Relaxed structures from a DFT study of an N vacancy near the interface of SiO2 on GaN(1-100)

They can include metastable forms and reference structures, such as a clean host or a free molecule. Learned potentials proposed many of the starting structures, and made any amorphous part.

A periodic cell (Ga80H4N79O70Si35, net moment 1 μB), relaxed in r2SCAN:
268
Lattice="12.7344 0 0 0 10.3688 0 -0.7418 0.9081 25.2844" pbc="T T T"
N 10.886 4.69 0.413
Ga 10.882 2.72 0.585
N 4.561 4.839 0.647
Ga 10.921 7.916 0.648
Ga 1.38 8.032 0.611
N 10.824 9.87 0.629
N 1.45 10.025 0.613
Ga 1.4 2.786 0.726
N 7.703 4.606 0.703
N 1.398 4.735 0.681
Ga 7.724 8.014 0.692
Ga 4.534 8.065 0.815
Ga 4.556 2.887 0.878
N 4.594 10.021 0.855
N 7.676 9.984 0.904
Ga 7.713 2.697 0.954
Ga 12.489 0.211 1.473
Ga 9.331 5.355 1.543
Ga 12.479 5.382 1.48
N 12.488 2.161 1.558
Ga 2.961 5.488 1.607
N 9.328 7.302 1.623
N 12.535 7.335 1.583
Ga 9.331 0.197 1.72
Ga 2.957 0.296 1.726
N 9.39 2.143 1.722
Ga 6.163 5.429 1.66
N 2.906 7.432 1.685
N 6.149 7.372 1.689
N 2.937 2.249 1.805
Ga 6.132 0.267 1.85
N 6.1 2.206 1.854
N 12.458 9.91 3.332
Ga 12.536 2.701 3.426
N 12.532 4.706 3.368
N 2.98 4.846 3.445
N 9.352 4.764 3.416
Ga 12.508 7.969 3.413
Ga 9.369 2.815 3.514
N 6.155 4.806 3.503
Ga 2.921 8.04 3.514
Ga 6.153 8.003 3.527
Ga 9.344 7.954 3.464
N 9.327 9.912 3.522
N 2.924 10.009 3.531
Ga 6.152 2.858 3.623
N 6.133 9.949 3.62
Ga 2.921 2.893 3.665
Ga 1.251 0.292 4.315
Ga 1.357 5.436 4.347
Ga 10.958 5.382 4.347
Ga 10.937 0.199 4.374
N 10.95 2.157 4.413
Ga 7.775 5.42 4.394
Ga 4.555 5.461 4.412
N 10.946 7.334 4.389
N 1.337 7.384 4.41
N 4.531 7.406 4.43
N 7.756 7.363 4.424
Ga 7.758 0.225 4.457
Ga 4.525 0.254 4.471
N 4.559 2.2 4.488
N 7.781 2.185 4.453
Ga 1.483 2.879 6.12
Ga 10.971 2.828 6.231
N 1.375 4.834 6.204
N 4.572 4.807 6.248
N 7.773 4.786 6.235
N 10.948 4.781 6.205
Ga 1.37 8.036 6.237
Ga 10.959 8.004 6.228
N 1.371 10.005 6.176
N 10.958 9.959 6.219
Ga 7.791 2.832 6.275
Ga 4.585 2.85 6.295
Ga 4.553 8.031 6.273
Ga 7.763 8.012 6.26
N 4.554 9.975 6.284
N 7.765 9.963 6.28
Ga -0.191 0.257 7.134
N -0.136 2.215 7.084
Ga -0.209 5.439 7.147
Ga 2.966 5.456 7.144
N 2.988 2.199 7.163
N 6.193 2.201 7.177
N 9.386 2.193 7.181
Ga 6.179 5.434 7.157
Ga 9.368 5.423 7.153
N -0.194 7.393 7.199
N 2.953 7.408 7.199
N 6.154 7.384 7.171
N 9.371 7.374 7.157
Ga 2.951 10.62 7.154
Ga 6.16 10.614 7.168
Ga 9.374 10.605 7.155
Ga -0.188 2.845 8.939
Ga 2.974 2.85 8.974
Ga 6.185 2.848 9.001
Ga 9.362 2.84 9.017
N -0.209 4.8 8.985
N 2.966 4.807 8.973
N 6.182 4.801 8.997
N 9.364 4.789 8.996
Ga -0.172 8.031 9.049
Ga 6.151 8.024 9.009
Ga 9.38 8.021 8.986
N -0.193 9.982 8.972
N 2.96 9.98 8.986
N 6.154 9.972 8.989
N 9.364 9.976 8.988
Ga 2.961 8.037 9.058
N 1.382 2.187 9.854
N 4.581 2.194 9.868
N 10.966 2.209 9.913
Ga 7.781 5.413 9.937
Ga 10.943 5.419 9.946
Ga 1.378 5.466 9.906
Ga 4.569 5.45 9.878
N 7.774 7.365 9.861
N 10.964 7.374 9.946
Ga 1.386 10.592 9.931
Ga 4.557 10.603 9.906
Ga 7.75 10.63 9.875
Ga 10.96 10.617 9.899
N 7.762 2.217 9.954
N 4.555 7.4 9.981
N 1.405 7.41 10.077
Ga 1.384 2.879 11.631
Ga 7.782 8.04 11.646
Ga 4.562 2.854 11.665
N 1.368 4.841 11.715
N 4.57 4.811 11.681
N 4.538 9.967 11.727
N 7.731 9.986 11.674
N 10.959 9.961 11.717
Ga 7.727 2.841 11.815
Ga 10.96 2.854 11.757
N 7.796 4.783 11.798
N 10.917 4.802 11.797
Ga 4.58 8.033 11.847
Ga 10.967 8.011 11.768
N 1.392 9.941 11.755
Ga 1.418 8.021 12.014
N 2.956 2.235 12.516
N -0.154 2.153 12.607
N 9.357 2.155 12.631
N 6.258 7.342 12.611
N 9.331 7.427 12.649
Ga 9.337 10.59 12.589
N 6.1 2.148 12.719
Ga -0.207 5.375 12.749
Ga 2.99 5.421 12.654
Ga 6.156 5.385 12.655
Ga -0.195 10.553 12.691
Ga 2.967 10.623 12.718
Ga 6.142 10.554 12.665
Ga 9.353 5.444 12.808
N -0.236 7.328 12.907
N 3.107 7.376 13.111
H 9.399 2.433 13.614
Si 0.04 2.765 14.24
Si 2.898 2.871 14.16
O 5.998 4.416 14.186
O 2.886 4.458 14.155
O 6.1 9.547 14.19
O 9.177 9.783 14.188
H 2.888 10.289 14.194
Si 5.763 2.843 14.325
O -0.188 4.347 14.253
Si 6.38 7.974 14.258
Si 9.228 8.187 14.256
O -0.22 9.621 14.268
Si 12.158 8.081 14.514
O 9.469 5.029 14.583
O 1.511 2.305 14.779
O 4.277 2.361 14.817
Si 3.637 7.485 14.893
O 7.838 7.608 14.892
O 10.613 7.756 14.945
O 11.652 1.925 15.046
O 5.218 7.087 14.952
O 6.676 2.147 15.424
O 3.685 8.923 15.688
O 0.174 7.387 15.758
O 2.858 6.451 15.855
Si 9.364 4.708 16.156
O 7.904 4.133 16.51
Si 11.373 2.291 16.593
O 10.388 3.539 16.6
Si 7.274 2.696 16.816
O 8.253 1.472 17.127
O 9.618 5.88 17.238
O 0.042 2.714 17.258
Si 3.895 9.176 17.293
O 10.783 1.031 17.41
Si 0.098 7.596 17.378
Si 2.788 6.424 17.488
O 0.397 9.176 17.572
O 2.794 10.307 17.664
O 1.245 6.598 17.942
O 3.632 7.721 17.976
O 5.288 9.645 18.002
O 6.297 2.943 18.062
Si 9.362 1.075 18.189
O 3.421 5.105 18.17
O 11.479 7.301 18.189
Si 1.433 9.996 18.489
Si 10.117 6.543 18.618
Si 0.428 2.511 18.813
O 9.029 10.022 18.797
O 0.808 0.973 19.082
O 1.637 3.477 19.129
O 8.929 7.509 19.129
O 9.399 2.239 19.317
Si 3.103 4.026 19.347
O 4.145 2.803 19.371
Si 5.732 2.562 19.516
Si 5.625 9.854 19.603
O 11.933 2.945 19.746
O 1.821 9.004 19.679
Si 8.547 8.898 19.834
O 6.043 1.024 19.855
O 10.431 5.604 19.927
O 6.933 8.982 20.045
Si 10.582 2.394 20.416
O 4.303 9.56 20.517
O 6.373 3.439 20.727
O 3.142 4.666 20.821
Si 2.904 8.777 20.836
O 10.886 0.908 20.944
O 3.288 7.23 20.91
O 8.157 5.341 21.152
O 5.474 5.848 21.229
O 9.419 9.087 21.205
Si 9.757 5.081 21.316
O 10.075 3.496 21.476
Si 6.681 4.803 21.536
Si 3.874 5.893 21.533
O 12.056 8.991 21.774
Si 10.705 9.907 21.782
O 2.056 9.162 22.148
O 10.343 5.759 22.702
Si 0.575 9.298 22.794
O 3.473 5.799 23.112
O 0.297 10.884 23.128
O 6.687 4.676 23.16
O 10.503 10.418 23.295
O 8.18 11.05 23.816
O 2.617 0.881 23.856
O 8.261 6.594 23.947
O 5.394 11.096 23.904
Si 9.869 6.457 24.097
O 5.619 6.815 24.141
O 0.541 8.433 24.155
Si 9.718 1.025 24.274
Si 1.087 1.286 24.279
Si 6.888 5.845 24.253
O 10.072 2.589 24.356
O 0.807 2.854 24.404
Si 4.027 6.62 24.379
O 10.43 7.919 24.36
Si 6.836 1.179 24.55
Si 4 1.315 24.533
O 3.465 8.102 24.532
H 7.034 8.729 24.468
O 4.011 2.91 24.609
O 6.926 2.752 24.67
H 0.683 5.97 24.995

A periodic cell (Ga80H4N79O70Si35, net moment 1 μB), relaxed in r2SCAN:
268
Lattice="12.7344 0 0 0 10.3688 0 -0.7418 0.9081 25.2844" pbc="T T T"
N 10.904 4.704 0.423
Ga 10.933 2.737 0.644
N 4.578 4.823 0.638
Ga 1.406 8.031 0.609
N 1.477 10.022 0.608
Ga 1.407 2.783 0.72
N 7.722 4.604 0.705
N 1.394 4.732 0.678
Ga 10.945 7.942 0.656
Ga 7.75 8.013 0.691
N 10.875 9.897 0.664
Ga 4.604 2.87 0.822
Ga 4.559 8.037 0.806
N 4.646 9.992 0.817
N 7.717 9.983 0.903
Ga 7.744 2.695 0.959
Ga 12.545 0.246 1.527
Ga 9.345 5.364 1.55
Ga 12.486 5.434 1.47
Ga 2.967 5.435 1.612
N 9.353 7.313 1.628
N 12.56 7.386 1.592
Ga 9.363 0.21 1.731
Ga 3.012 0.252 1.684
N 2.989 2.204 1.698
N 9.417 2.154 1.74
N 12.541 2.199 1.667
Ga 6.177 5.415 1.656
N 2.93 7.377 1.671
N 6.173 7.358 1.685
Ga 6.163 0.248 1.839
N 6.123 2.188 1.841
N 12.491 4.831 3.348
N 9.348 4.776 3.425
Ga 12.551 8.015 3.432
N 12.568 9.988 3.397
Ga 9.374 2.824 3.53
Ga 12.54 2.879 3.537
N 2.945 4.732 3.458
N 6.151 4.787 3.497
Ga 2.966 7.977 3.496
Ga 6.166 7.98 3.525
Ga 9.358 7.974 3.467
N 3.043 9.906 3.468
N 9.371 9.929 3.532
Ga 2.907 2.731 3.55
Ga 6.149 2.841 3.611
N 6.175 9.93 3.612
Ga 1.46 0.28 4.322
Ga 1.345 5.432 4.346
Ga 10.986 0.223 4.388
N 10.955 2.176 4.432
Ga 4.537 5.4 4.407
Ga 7.765 5.417 4.395
Ga 10.936 5.44 4.355
N 4.554 7.347 4.43
N 1.37 7.378 4.411
N 7.773 7.36 4.424
N 10.966 7.386 4.393
Ga 4.568 0.222 4.457
Ga 7.787 0.223 4.457
N 4.541 2.177 4.466
N 7.777 2.183 4.454
Ga 1.279 2.888 6.121
Ga 10.923 2.839 6.249
N 1.358 4.841 6.207
N 7.756 4.784 6.237
N 10.929 4.796 6.205
Ga 1.373 8.029 6.239
Ga 10.952 8.021 6.238
N 1.37 9.995 6.181
N 10.948 9.97 6.229
Ga 4.533 2.836 6.275
Ga 7.754 2.831 6.276
N 4.553 4.787 6.25
Ga 4.547 8.011 6.265
Ga 7.758 8.01 6.261
N 4.544 9.963 6.276
N 7.759 9.961 6.281
Ga 2.936 0.258 7.142
N 2.888 2.216 7.089
Ga 2.95 5.446 7.143
Ga -0.202 10.613 7.146
N 6.146 2.194 7.165
N 9.342 2.197 7.191
N 12.504 2.196 7.152
Ga 6.16 5.427 7.154
Ga 9.348 5.427 7.159
Ga 12.505 5.449 7.154
N -0.199 7.399 7.202
N 2.951 7.399 7.2
N 6.148 7.377 7.17
N 9.364 7.377 7.16
Ga 6.147 10.606 7.163
Ga 9.361 10.61 7.162
Ga 2.931 2.846 8.934
Ga -0.231 2.845 8.978
Ga 6.154 2.845 8.991
Ga 9.332 2.84 9.027
N -0.23 4.802 8.991
N 2.945 4.802 8.971
N 6.164 4.797 8.995
N 9.346 4.79 9.001
Ga 6.138 8.02 9.008
Ga 9.366 8.022 8.99
N -0.207 9.976 8.983
N 2.946 9.985 8.977
N 6.139 9.969 8.986
N 9.349 9.977 8.993
Ga -0.184 8.029 9.057
Ga 2.95 8.039 9.053
N 4.54 2.193 9.843
N 1.359 2.186 9.855
N 10.927 2.207 9.941
Ga 4.549 5.446 9.874
Ga 7.761 5.412 9.939
Ga 1.362 5.465 9.907
N 7.76 7.364 9.862
Ga 1.373 10.591 9.932
Ga 4.54 10.601 9.899
Ga 7.731 10.628 9.876
Ga 10.943 10.617 9.908
N 7.728 2.216 9.954
Ga 10.922 5.42 9.954
N 4.541 7.397 9.978
N 10.95 7.374 9.951
N 1.396 7.409 10.078
Ga 1.369 2.878 11.633
Ga 4.537 2.851 11.649
Ga 7.767 8.039 11.647
N 1.352 4.84 11.717
N 4.553 4.808 11.677
N 4.522 9.966 11.72
N 7.715 9.984 11.675
N 10.943 9.96 11.724
Ga 7.704 2.84 11.814
Ga 10.933 2.855 11.779
N 7.78 4.782 11.8
N 10.9 4.802 11.805
Ga 4.566 8.031 11.844
Ga 10.952 8.011 11.774
N 1.378 9.94 11.757
Ga 1.405 8.02 12.015
N 2.941 2.232 12.515
N -0.171 2.154 12.611
N 9.329 2.154 12.643
N 6.242 7.339 12.61
Ga 9.319 10.589 12.594
N 6.076 2.145 12.711
Ga 2.975 5.419 12.654
Ga 6.138 5.382 12.653
N 9.316 7.427 12.652
Ga -0.209 10.553 12.694
Ga 2.953 10.62 12.717
Ga 6.125 10.551 12.661
Ga -0.221 5.375 12.753
Ga 9.336 5.445 12.815
N -0.249 7.329 12.909
N 3.094 7.375 13.11
H 9.357 2.428 13.628
Si 0.028 2.766 14.244
Si 2.886 2.867 14.159
O 5.985 4.411 14.184
O 2.877 4.454 14.155
O 6.083 9.544 14.187
O 9.159 9.783 14.192
H 2.883 10.284 14.193
Si 5.748 2.838 14.321
O -0.195 4.348 14.257
Si 6.365 7.972 14.257
Si 9.213 8.187 14.26
O -0.231 9.623 14.272
Si 12.146 8.082 14.517
O 9.47 5.038 14.591
O 1.5 2.302 14.78
O 4.265 2.356 14.818
O 5.205 7.083 14.95
Si 3.626 7.484 14.892
O 7.823 7.607 14.893
O 10.601 7.76 14.947
O 11.639 1.932 15.053
O 6.67 2.144 15.418
O 3.677 8.92 15.69
O 0.165 7.387 15.757
O 2.847 6.448 15.852
Si 9.361 4.716 16.164
O 7.903 4.126 16.501
Si 11.368 2.299 16.601
O 10.396 3.558 16.616
Si 7.268 2.693 16.811
O 8.244 1.471 17.137
O 0.045 2.707 17.261
O 9.594 5.887 17.253
Si 3.895 9.168 17.296
O 10.774 1.04 17.418
Si 0.095 7.594 17.377
Si 2.783 6.418 17.485
O 0.4 9.172 17.574
O 2.797 10.302 17.672
O 1.241 6.592 17.941
O 3.63 7.712 17.975
O 5.291 9.633 18.002
O 6.29 2.949 18.054
Si 9.356 1.081 18.2
O 3.415 5.096 18.162
O 11.475 7.299 18.186
Si 1.435 9.99 18.493
Si 10.115 6.546 18.628
Si 0.428 2.503 18.817
O 9.035 10.028 18.817
O 0.807 0.964 19.088
O 1.638 3.467 19.134
O 8.941 7.517 19.158
O 9.395 2.244 19.33
Si 3.104 4.021 19.345
O 4.149 2.801 19.375
Si 5.736 2.562 19.512
Si 5.631 9.853 19.602
O 11.933 2.942 19.747
O 1.825 8.994 19.681
O 6.05 1.024 19.843
O 10.44 5.603 19.931
Si 8.554 8.908 19.858
O 6.938 8.986 20.057
Si 10.584 2.398 20.426
O 4.306 9.565 20.514
O 6.386 3.435 20.722
O 3.144 4.668 20.816
Si 2.913 8.773 20.834
O 3.307 7.229 20.91
O 10.887 0.915 20.961
O 8.168 5.341 21.156
O 5.485 5.84 21.225
O 9.419 9.105 21.234
Si 9.769 5.086 21.324
O 10.085 3.501 21.489
Si 6.693 4.797 21.535
Si 3.885 5.887 21.529
O 12.062 8.992 21.779
Si 10.716 9.917 21.804
O 2.069 9.154 22.149
O 10.357 5.77 22.707
Si 0.588 9.292 22.793
O 3.487 5.786 23.108
O 0.327 10.881 23.119
O 6.701 4.671 23.159
O 10.551 10.434 23.323
O 2.642 0.899 23.848
O 8.245 11.07 23.835
O 8.275 6.593 23.95
O 5.453 11.086 23.881
Si 9.883 6.463 24.105
O 5.634 6.806 24.141
O 0.553 8.427 24.155
Si 9.78 1.05 24.306
Si 1.106 1.288 24.272
Si 6.904 5.838 24.254
O 10.147 2.611 24.406
O 0.782 2.849 24.394
Si 4.041 6.61 24.372
O 10.44 7.927 24.374
Si 6.884 1.181 24.548
Si 4.05 1.299 24.5
O 3.483 8.093 24.516
H 7.055 8.728 24.466
O 4.088 2.895 24.559
O 6.972 2.754 24.673
H 0.697 5.969 24.994

A periodic cell (Ga80H4N79O70Si35, charge +1), relaxed in r2SCAN:
268
Lattice="12.7344 0 0 0 10.3688 0 -0.7418 0.9081 25.2844" pbc="T T T"
N 10.897 4.707 0.416
Ga 10.896 2.742 0.587
N 4.57 4.846 0.639
Ga 10.931 7.941 0.644
Ga 1.396 8.047 0.601
N 10.856 9.896 0.649
N 1.465 10.038 0.603
Ga 1.409 2.808 0.678
N 7.713 4.617 0.702
N 1.398 4.756 0.664
Ga 7.74 8.025 0.686
Ga 4.595 2.895 0.822
Ga 4.554 8.065 0.805
N 4.62 10.021 0.837
N 7.7 9.995 0.906
Ga 7.731 2.709 0.951
Ga 12.522 0.239 1.48
Ga 9.337 5.372 1.538
Ga 12.481 5.435 1.451
N 12.523 2.192 1.58
Ga 2.968 5.488 1.591
N 9.344 7.319 1.624
N 12.55 7.384 1.592
Ga 9.349 0.216 1.722
Ga 2.983 0.286 1.687
N 2.962 2.238 1.715
N 9.41 2.161 1.729
Ga 6.174 5.436 1.651
N 2.92 7.429 1.682
N 6.164 7.379 1.686
Ga 6.151 0.271 1.84
N 6.11 2.211 1.844
Ga 12.479 2.845 3.388
N 2.962 4.809 3.444
N 9.353 4.781 3.418
N 12.515 4.786 3.351
Ga 12.53 8.008 3.422
N 12.534 9.996 3.376
Ga 9.37 2.833 3.518
Ga 2.957 2.864 3.524
N 6.152 4.809 3.496
Ga 2.946 8.026 3.505
Ga 6.164 8.005 3.523
Ga 9.35 7.976 3.462
N 9.356 9.936 3.526
N 2.964 10.005 3.507
Ga 6.15 2.864 3.611
N 6.149 9.956 3.615
Ga 1.353 5.449 4.341
Ga 1.353 0.204 4.377
Ga 10.958 0.224 4.389
N 7.779 2.193 4.45
N 10.985 2.185 4.412
Ga 4.554 5.45 4.409
Ga 7.771 5.429 4.395
Ga 10.941 5.428 4.352
N 1.355 7.396 4.415
N 4.539 7.395 4.425
N 7.766 7.372 4.422
N 10.962 7.377 4.387
Ga 7.773 0.231 4.458
Ga 4.55 0.252 4.469
N 4.519 2.208 4.466
Ga 1.379 2.844 6.223
Ga 10.942 2.841 6.243
N 1.366 4.786 6.178
N 4.563 4.801 6.241
N 7.765 4.789 6.232
N 10.939 4.792 6.198
Ga 10.956 8.011 6.239
N 1.371 9.994 6.212
N 10.955 9.966 6.223
Ga 7.773 2.837 6.278
Ga 4.565 2.852 6.285
Ga 1.372 8.017 6.258
Ga 4.552 8.02 6.274
Ga 7.762 8.014 6.263
N 4.549 9.971 6.278
N 7.763 9.965 6.278
N -0.198 2.195 7.129
N 2.951 2.196 7.134
Ga 2.96 5.437 7.144
N 6.167 2.197 7.164
N 9.366 2.194 7.179
Ga 6.172 5.433 7.16
Ga 9.356 5.426 7.162
Ga 12.514 5.43 7.152
N -0.195 7.382 7.202
N 2.951 7.389 7.2
N 6.151 7.381 7.169
N 9.369 7.376 7.157
Ga 2.96 10.61 7.175
Ga 6.157 10.608 7.172
Ga 9.364 10.606 7.166
Ga 12.523 10.606 7.167
Ga -0.216 2.839 8.985
Ga 2.96 2.841 8.979
Ga 6.171 2.841 9
Ga 9.346 2.835 9.027
N -0.217 4.792 8.984
N 2.954 4.795 8.967
N 6.173 4.793 8.992
N 9.356 4.784 8.996
Ga 6.146 8.016 9.016
Ga 9.373 8.016 8.996
N -0.202 9.966 8.988
N 2.956 9.97 8.991
N 6.147 9.966 8.987
N 9.357 9.972 8.991
Ga -0.177 8.016 9.068
Ga 2.957 8.024 9.069
N 1.371 2.175 9.857
N 4.564 2.184 9.859
N 10.942 2.199 9.932
Ga 4.561 5.441 9.882
Ga 7.771 5.406 9.944
Ga 1.371 5.456 9.916
N 7.768 7.357 9.862
Ga 1.38 10.579 9.947
Ga 4.553 10.591 9.917
Ga 7.741 10.622 9.884
Ga 10.948 10.606 9.918
N 7.745 2.209 9.951
Ga 10.931 5.412 9.957
N 4.551 7.389 9.981
N 10.956 7.366 9.952
N 1.401 7.399 10.081
Ga 1.376 2.867 11.644
Ga 4.552 2.842 11.668
N 1.361 4.829 11.717
N 4.561 4.799 11.679
Ga 7.775 8.031 11.653
N 4.531 9.956 11.73
N 7.724 9.976 11.677
N 10.95 9.95 11.727
Ga 7.715 2.832 11.821
Ga 10.945 2.846 11.782
N 7.788 4.773 11.798
N 10.909 4.792 11.802
Ga 10.96 8.001 11.782
N 1.386 9.93 11.764
Ga 4.574 8.021 11.857
Ga 1.414 8.01 12.033
N 2.95 2.222 12.518
N -0.163 2.143 12.613
N 9.341 2.144 12.642
N 6.251 7.33 12.612
Ga 9.327 10.579 12.602
N 6.09 2.136 12.718
Ga 2.984 5.411 12.661
Ga 6.147 5.375 12.659
N 9.323 7.417 12.653
Ga -0.202 10.543 12.703
Ga 6.136 10.542 12.673
Ga 2.962 10.611 12.729
Ga -0.213 5.366 12.759
Ga 9.344 5.436 12.817
N -0.242 7.318 12.913
N 3.099 7.365 13.113
H 9.373 2.421 13.626
Si 2.893 2.858 14.167
O 2.881 4.445 14.159
O 5.99 4.403 14.184
O 6.093 9.532 14.193
O 9.164 9.77 14.196
H 2.886 10.271 14.202
Si 0.034 2.754 14.251
Si 5.758 2.83 14.33
O -0.19 4.337 14.257
Si 6.373 7.959 14.264
Si 9.22 8.174 14.265
O -0.224 9.61 14.275
Si 12.153 8.07 14.526
O 9.468 5.021 14.586
O 1.506 2.289 14.781
O 4.273 2.345 14.818
O 5.21 7.068 14.948
Si 3.632 7.475 14.905
O 7.83 7.59 14.894
O 10.607 7.745 14.947
O 11.644 1.918 15.054
O 6.677 2.135 15.425
O 3.689 8.914 15.692
O 0.171 7.376 15.764
O 2.852 6.441 15.863
Si 9.358 4.704 16.163
O 7.898 4.123 16.507
Si 11.37 2.29 16.602
O 10.386 3.539 16.607
Si 7.275 2.685 16.819
O 8.257 1.463 17.13
O 9.606 5.879 17.242
O 0.044 2.718 17.257
Si 3.897 9.17 17.299
O 10.786 1.031 17.424
Si 0.097 7.591 17.385
Si 2.785 6.418 17.498
O 0.398 9.171 17.572
O 2.795 10.302 17.664
O 1.243 6.593 17.952
O 3.629 7.716 17.981
O 5.29 9.638 18.009
O 6.301 2.931 18.067
Si 9.362 1.069 18.198
O 3.421 5.101 18.18
O 11.475 7.298 18.19
Si 1.432 9.996 18.486
Si 10.115 6.54 18.621
Si 0.427 2.512 18.813
O 9.036 10.015 18.809
O 0.807 0.973 19.078
O 1.631 3.479 19.14
O 8.933 7.503 19.149
O 9.392 2.23 19.331
Si 3.104 4.013 19.349
O 4.141 2.786 19.362
Si 5.728 2.553 19.518
Si 5.628 9.847 19.61
O 11.929 2.942 19.745
O 1.817 9.009 19.683
Si 8.55 8.895 19.847
O 6.04 1.018 19.869
O 10.435 5.594 19.926
O 6.937 8.979 20.057
Si 10.582 2.391 20.421
O 4.308 9.542 20.524
O 6.361 3.44 20.73
O 3.164 4.642 20.83
Si 2.905 8.764 20.828
O 3.271 7.211 20.896
O 10.891 0.911 20.964
O 8.161 5.336 21.159
O 5.482 5.861 21.232
O 9.418 9.091 21.224
Si 9.761 5.076 21.313
O 10.079 3.493 21.487
Si 6.681 4.804 21.531
Si 3.879 5.887 21.522
O 12.056 8.98 21.78
Si 10.71 9.906 21.79
O 2.066 9.142 22.153
O 10.346 5.763 22.703
Si 0.584 9.284 22.786
O 3.484 5.803 23.108
O 0.314 10.873 23.118
O 6.688 4.687 23.162
O 10.531 10.416 23.315
O 2.633 0.891 23.849
O 8.218 11.066 23.83
O 5.429 11.093 23.897
O 8.27 6.613 23.955
Si 9.877 6.47 24.088
Si 6.896 5.858 24.246
O 5.629 6.834 24.152
O 0.547 8.427 24.159
Si 9.757 1.04 24.28
Si 1.099 1.291 24.254
O 10.122 2.603 24.372
O 0.795 2.856 24.372
Si 4.035 6.632 24.364
O 10.45 7.924 24.372
Si 6.865 1.188 24.547
Si 4.029 1.313 24.507
O 3.466 8.109 24.529
H 7.051 8.745 24.463
O 4.053 2.909 24.568
O 6.954 2.761 24.672
H 0.693 6.004 24.982
